Cd3Al3Sb2AsSe3 (Cm)

This crystal was built from CdAlAsSe (R3m; itself a constructed crystal) by replacing 66.7% of the As by Sb in an ordered pattern.

r2SCAN: meta-GGA DFT (our DFT code), gave the structure
HSE06: hybrid DFT (our DFT code), at the r2SCAN geometry
PBEsol: plane-wave DFT (our DFT code), relaxed for itself

Computing times, on virtual CPUs of a shared AMD EPYC server
Method | k-points | One run
r2SCAN (our DFT code) | 5×5×4 | 3 min on 1 CPU
PBEsol (our DFT code) | 5×5×4 | 2.2 min on 1 CPU
rSCAN (VASP) | 5×5×4 | not given
HSE06 (our DFT code) | 3×3×2 | 60 s on 2 CPUs
HISS (our DFT code) | 3×3×2 | 65 s on 2 CPUs
One run is the wall time to compute the 12-atom cell from scratch, at fixed geometry with those k-points, plus any analysis of its bands, orbitals and charges, which differs between methods.

Spin-orbit coupling is left out of the properties listed below, though the crystal holds Sb.

The crystal is monoclinic (Cm). Its primitive cell in extended XYZ format, in Å:
12
Lattice="-0.002 7.4015 -0.0015 6.4089 -3.7025 -0.0015 -2.1331 -1.2315 -7.0191" pbc="T T T"
Al 4.261 -2.339 -3.457
Al 2.242 1.158 -3.457
Al -0.096 4.879 -3.448
As 4.275 0.001 -2.67
Sb 2.139 3.689 -2.625
Sb -0.008 0.009 -2.623
Se 4.246 -2.427 -5.884
Se 2.158 1.189 -5.884
Se 0.011 4.941 -5.878
Cd 4.275 2.48 -6.886
Cd 4.266 -0.005 -0.031
Cd 0.013 2.463 -6.884

Al has 1 As at 2.47 to 2.48, 2 Sb at 2.66 to 2.67 and 1 Se at 2.43 Å.

Property | r2SCAN | HSE06 | PBEsol
Band gap (eV) | 1.20 | 1.54 | 0.67
Formation energy (eV/atom) | −0.593 | n/a | −0.417
Volume per atom (Å³) | 27.75 | n/a | 27.31
Bulk modulus (GPa) | n/a | n/a | 55
Harmonic-mean electron mass (m_e) | 0.119 | n/a | 0.080
Harmonic-mean hole mass (m_e) | 0.23 | n/a | 0.17

In r2SCAN the gap is direct in this ordered cell; the valence edge is mainly Sb p and As p.

At 0 K, r2SCAN finds no imaginary vibration at the zone centre.